Relaxed structures from a DFT study of an O vacancy near the interface of nitrided SiO2 on the polar faces of 4H-SiC

They can include metastable forms and reference structures, such as a clean host or a free molecule. Learned potentials proposed many of the starting structures, and made any amorphous part.

A periodic cell (C83H3N13O61Si122, charge +1, net moment 1 μB), relaxed in HSE06:
282
Lattice="11.0972 0 0 -0.4268 11.089 0 -0.4669 -0.38 26.8402" pbc="T T T"
C 8.004 0.686 0.565
C 2.053 2.047 0.723
C 3.312 7.284 0.707
C 0.227 7.93 0.696
C 10.146 2.921 0.818
C 6.354 6.508 0.772
N 5.025 1.367 0.947
C 1.231 5.048 0.884
N 8.39 8.775 0.911
N 5.422 9.554 0.893
N 10.562 10.958 0.917
N 7.114 3.597 0.988
N 4.212 4.274 0.993
N 9.266 5.813 1.027
N 2.467 10.237 0.959
Si 9.749 1.118 1.336
Si 5.045 7.845 1.318
Si 10.063 9.274 1.317
Si 7.119 9.991 1.285
Si 1.596 0.311 1.381
Si 6.696 1.894 1.377
Si 3.78 2.579 1.389
Si 0.785 3.32 1.444
Si 2.964 5.508 1.445
Si 8.064 7.066 1.428
Si 2.011 8.539 1.352
Si 4.156 10.747 1.39
Si 8.792 4.127 1.455
Si 5.859 4.767 1.459
Si -0.144 6.238 1.492
C 9.697 1.124 3.232
C 5.008 7.766 3.223
C 2.007 8.489 3.244
C 10.141 9.229 3.225
C 7.143 10.021 3.205
C 1.593 0.371 3.265
C 6.725 1.848 3.261
C 3.727 2.584 3.277
C 0.761 3.325 3.307
C 8.846 4.079 3.317
C 5.871 4.821 3.319
C 2.897 5.558 3.309
C -0.106 6.28 3.337
C 7.992 7.049 3.297
C 4.155 10.725 3.27
Si 6.29 0.133 3.897
Si 3.3 0.862 3.909
Si 0.314 1.597 3.901
Si 8.421 2.345 3.907
Si 5.44 3.083 3.915
Si 2.468 3.823 3.928
Si 10.562 4.553 3.938
Si 7.571 5.321 3.939
Si 4.597 6.056 3.923
Si 1.605 6.78 3.925
Si 9.703 7.531 3.922
Si 6.713 8.29 3.881
Si 3.722 8.999 3.883
Si 0.736 9.73 3.888
Si 8.852 10.477 3.863
C 6.286 0.133 5.794
C 3.3 0.869 5.799
C 0.31 1.603 5.789
C 8.422 2.346 5.795
C 5.443 3.089 5.8
C 2.458 3.831 5.808
C 10.559 4.564 5.814
C 7.567 5.32 5.816
C 4.59 6.059 5.806
C 1.598 6.787 5.811
C 9.698 7.533 5.805
C 6.705 8.278 5.784
C 3.72 8.999 5.787
C 0.737 9.731 5.783
C 8.846 10.475 5.765
Si 1.591 0.366 6.406
Si 9.699 1.105 6.402
Si 6.716 1.856 6.425
Si 3.737 2.597 6.419
Si 0.746 3.332 6.417
Si 8.843 4.08 6.415
Si 5.861 4.82 6.431
Si 2.886 5.56 6.425
Si -0.118 6.301 6.419
Si 7.988 7.046 6.428
Si 5.003 7.78 6.428
Si 2.017 8.509 6.432
Si 10.127 9.254 6.42
Si 7.138 9.995 6.416
Si 4.15 10.725 6.422
C 1.59 0.364 8.286
C 9.696 1.104 8.28
C 6.713 1.862 8.313
C 3.739 2.604 8.297
C 0.742 3.337 8.298
C 8.834 4.089 8.287
C 5.854 4.822 8.319
C 2.884 5.563 8.303
C -0.127 6.31 8.295
C 7.987 7.045 8.32
C 4.998 7.777 8.319
C 2.011 8.511 8.329
C 10.125 9.261 8.313
C 7.133 9.995 8.309
C 4.145 10.726 8.318
Si -0.112 -0.104 8.938
Si 7.992 0.63 8.937
Si 5.003 1.367 8.941
Si 2.04 2.079 8.889
Si 10.098 2.838 8.869
Si 7.136 3.594 8.939
Si 1.17 5.098 8.895
Si 9.274 5.806 8.937
Si 6.277 6.547 8.95
Si 8.418 8.773 8.944
Si 4.149 4.328 8.953
Si 3.293 7.28 8.963
Si 0.297 8.023 8.957
Si 5.426 9.495 8.951
Si 2.435 10.236 8.958
C 2.047 2.072 10.749
C 10.087 2.839 10.718
C -0.109 -0.092 10.844
C 7.991 0.637 10.835
C 4.994 1.37 10.836
C 7.14 3.602 10.834
C 1.168 5.115 10.757
C 9.274 5.807 10.839
C 6.277 6.549 10.847
C 8.416 8.784 10.838
C 4.149 4.334 10.863
C 3.28 7.276 10.872
C 0.279 8.024 10.868
C 5.416 9.488 10.853
C 2.424 10.234 10.869
Si 0.734 3.34 11.143
Si 9.71 1.149 11.438
Si 6.701 1.877 11.437
Si 8.868 4.07 11.435
Si 7.992 7.053 11.438
Si 1.589 0.4 11.5
Si 3.704 2.605 11.459
Si 5.867 4.827 11.48
Si 2.846 5.546 11.496
Si -0.119 6.283 11.492
Si 4.987 7.756 11.498
Si 1.984 8.502 11.491
Si 10.117 9.288 11.479
Si 7.122 10.004 11.456
Si 4.14 10.731 11.459
C 0.733 3.338 12.868
C 9.724 1.182 13.343
C 6.683 1.89 13.309
C 7.998 7.068 13.305
C 7.108 10.017 13.347
C 3.683 2.618 13.368
C 8.904 4.061 13.354
C 5.906 4.837 13.399
C 2.824 5.511 13.441
C 4.965 7.729 13.425
C 1.961 8.498 13.382
C 10.104 9.326 13.394
C 4.133 10.719 13.35
C 1.585 0.427 13.488
C -0.13 6.263 13.453
Si 6.25 0.166 13.934
Si 0.356 1.851 13.891
Si 8.404 2.374 13.916
Si 2.208 3.744 13.884
Si -0.373 4.391 13.894
Si 7.667 5.34 13.921
Si 3.679 8.993 13.931
Si 3.325 0.894 13.993
Si 5.416 3.13 13.977
Si 9.674 7.596 13.959
Si 6.697 8.271 13.971
Si 8.796 10.569 13.954
Si 4.553 5.968 14.061
Si 1.565 6.748 14.087
Si 0.707 9.76 14.068
C 0.731 3.309 15.182
O 7.971 5.463 15.536
H 6.714 8.268 15.453
O 3.618 0.966 15.623
O 8.372 2.225 15.565
O 3.475 8.971 15.557
O 8.533 10.773 15.6
N 6.289 0.416 15.686
N 5.357 3.092 15.742
O 4.566 5.678 15.709
N 9.499 7.799 15.679
N 0.712 9.464 15.826
N 1.628 6.836 15.873
Si 7.896 0.796 16.17
Si 5.033 1.46 16.269
H 0.715 3.283 16.27
Si 2.114 8.482 16.286
Si 8.997 6.335 16.425
Si 5.019 4.478 16.718
O 10.369 5.472 16.718
Si -0.638 8.804 16.706
Si 0.611 6.301 17.18
O 6.169 5.088 17.701
O 0.018 7.722 17.738
O 7.85 0.961 17.78
O 3.938 3.93 17.847
O 8.225 6.764 17.756
O 2.56 8.511 17.821
O 4.886 1.493 17.893
O 9.725 9.714 17.857
Si 6.903 6.263 18.51
O 1.177 5.701 18.605
Si 4.009 2.579 18.737
O 5.936 7.545 18.725
O 0.334 0.659 18.8
O 2.527 2.023 19.018
Si 7.604 0.289 19.198
O 6.098 10.201 19.249
Si 10.031 10.523 19.211
Si 2.47 8.886 19.365
O 2.114 10.458 19.471
Si 1.739 0.767 19.601
Si 5.533 8.725 19.739
O 9.04 -0.041 19.794
O 7.493 5.707 19.91
Si 0.716 6.407 20.022
O 3.955 8.756 19.981
O 10.17 6.242 20.119
O 1.434 7.875 20.101
O 4.704 2.728 20.191
O -0.409 9.849 20.561
Si 8.862 5.525 20.736
O 9.06 3.864 20.865
O 6.225 8.397 21.146
O 1.366 0.903 21.186
O 1.208 5.68 21.384
Si 8.077 2.768 21.462
Si 5.167 2.545 21.712
O 6.622 3.317 21.758
Si 0.225 10.675 21.836
O 5.559 1.034 22.138
O 7.66 10.328 22.134
O 8.586 6.047 22.222
O 8.691 1.728 22.47
Si 6.631 9.14 22.504
O 10.555 -0.014 22.827
O 4.095 3.079 22.759
O 1.307 9.915 22.765
Si 8.999 0.204 23.033
Si 1.332 5.76 22.991
O 5.371 9.788 23.259
O 1.92 4.339 23.449
O 7.361 8.087 23.431
Si 5.336 0.212 23.534
Si 7.766 6.543 23.51
O 2.35 6.913 23.459
O 6.449 5.624 23.698
O 3.766 0.223 23.793
O -0.054 6.044 23.758
Si 3.237 3.631 24.02
Si 2.087 10.358 24.128
O 8.596 -0.066 24.574
O 4.623 7.279 24.617
O 6.169 0.853 24.777
O 4.233 4.649 24.773
Si 5.322 5.834 24.837
O 8.691 6.508 24.803
Si 3.036 7.519 24.782
O 2.646 9.065 24.884
O 2.672 2.52 25.042
O 1.569 0.128 25.102
Si 10.17 6.011 25.123
O -0.019 2.136 25.223
O 8.327 2.303 25.328
Si 7.62 0.827 25.543
O 9.991 4.432 25.48
Si 1.462 1.638 25.689
Si 9.768 2.874 25.849
O 2.599 6.73 26.132
O -0.262 7.112 26.142
O 6.118 5.881 26.226
H 0.807 4.672 26.635

A periodic cell (C83H3N13O61Si122), relaxed in HSE06:
282
Lattice="11.0972 0 0 -0.4268 11.089 0 -0.4669 -0.38 26.8402" pbc="T T T"
C 8.003 0.701 0.553
C 2.044 2.053 0.735
C 3.3 7.288 0.708
C 0.21 7.939 0.693
C 10.142 2.933 0.827
C 6.346 6.514 0.774
C 1.227 5.056 0.897
N 8.382 8.784 0.916
N 5.414 9.565 0.898
N 10.555 10.966 0.927
N 5.017 1.375 0.956
N 7.105 3.607 1
N 4.204 4.281 1.008
N 9.256 5.821 1.036
N 2.46 10.246 0.969
Si 9.74 1.13 1.334
Si 5.035 7.853 1.312
Si 2 8.546 1.349
Si 10.054 9.284 1.321
Si 7.113 10.008 1.278
Si 1.588 0.32 1.388
Si 6.694 1.9 1.372
Si 3.771 2.586 1.394
Si 8.055 7.074 1.43
Si 4.148 10.757 1.393
Si 0.778 3.327 1.451
Si 8.786 4.133 1.458
Si 5.852 4.776 1.466
Si 2.957 5.515 1.454
Si -0.153 6.246 1.491
C 9.69 1.133 3.236
C 4.999 7.775 3.224
C 1.997 8.497 3.247
C 10.131 9.239 3.232
C 7.135 10.032 3.207
C 1.585 0.379 3.274
C 6.718 1.857 3.264
C 3.72 2.592 3.286
C 0.754 3.333 3.317
C 8.838 4.088 3.324
C 5.863 4.83 3.329
C 2.89 5.567 3.32
C -0.114 6.289 3.341
C 7.984 7.058 3.302
C 4.148 10.734 3.276
Si 6.282 0.142 3.9
Si 3.292 0.871 3.916
Si 0.305 1.605 3.907
Si 8.413 2.354 3.911
Si 5.434 3.09 3.92
Si 2.46 3.831 3.935
Si 10.554 4.562 3.943
Si 7.563 5.33 3.944
Si 4.59 6.066 3.929
Si 1.596 6.789 3.929
Si 9.694 7.54 3.926
Si 6.704 8.301 3.881
Si 3.713 9.007 3.885
Si 0.727 9.739 3.893
Si 8.843 10.488 3.867
C 6.278 0.143 5.8
C 3.292 0.878 5.807
C 0.302 1.612 5.797
C 8.414 2.356 5.802
C 5.435 3.098 5.808
C 2.45 3.84 5.817
C 10.551 4.574 5.821
C 7.56 5.331 5.822
C 4.583 6.069 5.813
C 1.59 6.797 5.817
C 9.689 7.543 5.811
C 6.697 8.289 5.788
C 3.711 9.009 5.791
C 0.729 9.741 5.79
C 8.838 10.485 5.772
Si 1.582 0.375 6.415
Si 9.691 1.115 6.41
Si 6.709 1.865 6.433
Si 3.73 2.606 6.427
Si 0.737 3.341 6.424
Si 8.835 4.09 6.422
Si 5.854 4.83 6.437
Si 2.878 5.57 6.431
Si -0.127 6.311 6.425
Si 7.98 7.057 6.434
Si 4.996 7.791 6.434
Si 2.008 8.519 6.439
Si 10.118 9.265 6.427
Si 7.13 10.005 6.423
Si 4.143 10.735 6.429
C 1.582 0.374 8.294
C 9.687 1.113 8.289
C 6.705 1.872 8.322
C 3.732 2.613 8.305
C 0.734 3.346 8.305
C 8.825 4.099 8.293
C 5.846 4.832 8.324
C 2.876 5.573 8.308
C -0.136 6.321 8.301
C 7.979 7.057 8.326
C 4.99 7.789 8.325
C 2.003 8.522 8.336
C 10.117 9.272 8.321
C 7.125 10.006 8.317
C 4.138 10.737 8.326
Si 2.033 2.089 8.9
Si 10.089 2.848 8.879
Si 7.129 3.604 8.949
Si 1.161 5.108 8.9
Si 9.264 5.816 8.944
Si -0.119 -0.094 8.95
Si 7.984 0.64 8.95
Si 4.995 1.377 8.953
Si 4.142 4.338 8.96
Si 6.269 6.558 8.957
Si 3.285 7.291 8.969
Si 0.288 8.034 8.966
Si 8.409 8.785 8.955
Si 5.419 9.507 8.962
Si 2.428 10.247 8.969
C 10.078 2.849 10.727
C 7.982 0.649 10.848
C 4.987 1.381 10.848
C 2.04 2.082 10.76
C 7.132 3.613 10.843
C 1.158 5.124 10.759
C 9.264 5.817 10.843
C 8.408 8.797 10.849
C -0.116 -0.08 10.856
C 4.141 4.344 10.866
C 6.268 6.561 10.851
C 3.272 7.287 10.874
C 0.27 8.036 10.874
C 5.41 9.5 10.863
C 2.418 10.245 10.88
Si 0.726 3.35 11.152
Si 8.859 4.081 11.449
Si 7.983 7.064 11.446
Si 1.583 0.411 11.517
Si 9.702 1.16 11.456
Si 6.693 1.89 11.457
Si 3.699 2.617 11.473
Si 5.858 4.838 11.489
Si 2.837 5.556 11.498
Si -0.13 6.293 11.498
Si 4.979 7.768 11.506
Si 1.976 8.512 11.498
Si 10.108 9.301 11.495
Si 7.114 10.018 11.476
Si 4.136 10.743 11.477
C 0.724 3.347 12.876
C 6.674 1.907 13.328
C 7.988 7.079 13.309
C 9.716 1.194 13.357
C 3.679 2.634 13.38
C 8.894 4.073 13.366
C 5.894 4.853 13.402
C 2.813 5.52 13.431
C -0.142 6.271 13.446
C 4.956 7.741 13.426
C 1.953 8.504 13.383
C 10.095 9.339 13.408
C 7.101 10.031 13.366
C 4.131 10.732 13.368
C 1.582 0.436 13.505
Si 0.35 1.862 13.904
Si 8.397 2.384 13.942
Si 2.201 3.756 13.89
Si -0.383 4.402 13.904
Si 7.652 5.353 13.931
Si 3.67 9.003 13.939
Si 6.25 0.185 13.97
Si 3.325 0.91 14.012
Si 5.41 3.153 14.004
Si 9.665 7.604 13.967
Si 6.688 8.282 13.982
Si 8.785 10.586 13.988
Si 4.537 5.982 14.062
Si 1.551 6.749 14.082
Si 0.703 9.763 14.085
C 0.728 3.323 15.189
O 7.932 5.477 15.545
H 6.699 8.27 15.462
O 3.63 0.999 15.633
O 8.375 2.243 15.582
O 3.463 8.96 15.56
O 8.523 10.801 15.626
N 6.294 0.451 15.713
O 4.524 5.698 15.701
N 9.485 7.798 15.677
N 5.359 3.141 15.768
N 0.714 9.442 15.832
N 1.606 6.808 15.855
Si 7.9 0.827 16.246
Si 5.043 1.499 16.294
H 0.713 3.295 16.277
Si 2.108 8.444 16.287
Si 8.969 6.34 16.436
O 10.339 5.461 16.691
Si 10.454 8.789 16.715
Si 4.995 4.535 16.752
Si 0.59 6.27 17.171
O 6.077 5.257 17.733
O 0.007 7.69 17.728
O 7.843 1.036 17.831
O 8.216 6.789 17.761
O 2.568 8.391 17.81
O 4.878 1.536 17.906
O 3.915 3.956 17.862
O 9.73 9.688 17.852
Si 6.858 6.421 18.54
O 1.143 5.659 18.59
Si 3.922 2.576 18.722
O 5.989 7.785 18.692
O 0.223 0.68 18.792
O 2.43 1.986 18.824
Si 9.966 10.509 19.218
Si 2.429 8.859 19.33
O 1.994 10.415 19.297
Si 7.591 0.577 19.376
O 6.023 10.47 19.392
Si 1.676 0.749 19.496
Si 5.516 8.947 19.732
O 8.981 -0.128 19.779
O 7.419 5.856 19.944
O 3.919 8.858 19.94
Si 0.662 6.359 20.014
O 10.127 6.12 20.116
O 1.401 7.834 20.077
O 4.447 2.652 20.237
O 8.854 3.723 20.538
O -0.416 9.867 20.564
Si 8.782 5.362 20.673
Si 7.889 2.474 21.017
O 1.435 0.894 21.105
O 6.132 8.497 21.14
O 1.196 5.658 21.378
O 6.544 3.225 21.567
Si 5.108 2.502 21.695
Si 0.224 10.731 21.807
O 5.478 0.981 22.143
O 7.761 10.251 22.15
O 8.584 5.765 22.225
O 8.576 1.729 22.305
Si 6.676 9.123 22.498
O 10.577 0.139 22.78
O 4.108 3.063 22.811
O 1.282 9.957 22.765
Si 8.994 0.298 22.945
Si 1.328 5.736 22.98
O 7.383 7.949 23.289
Si 7.761 6.406 23.441
O 2.38 6.864 23.448
O 5.491 9.793 23.366
O 1.896 4.31 23.453
Si 5.35 0.195 23.561
O 6.405 5.56 23.705
O -0.039 6.069 23.763
O 3.787 0.152 23.869
Si 3.225 3.624 24.033
Si 2.062 10.341 24.14
O 8.611 0.038 24.515
O 4.613 7.279 24.664
O 6.154 0.907 24.793
O 4.181 4.665 24.812
Si 5.304 5.821 24.847
O 8.667 6.45 24.76
Si 3.017 7.49 24.783
O 2.561 9.016 24.889
O 1.558 0.119 25.129
O 2.662 2.515 25.064
Si 10.159 6.02 25.105
O -0.029 2.134 25.241
O 8.309 2.368 25.354
Si 7.624 0.876 25.505
O 10.035 4.45 25.511
Si 1.451 1.633 25.696
Si 9.767 2.896 25.851
O 2.568 6.71 26.142
O -0.306 7.136 26.139
O 6.114 5.863 26.236
H 0.803 4.681 26.649
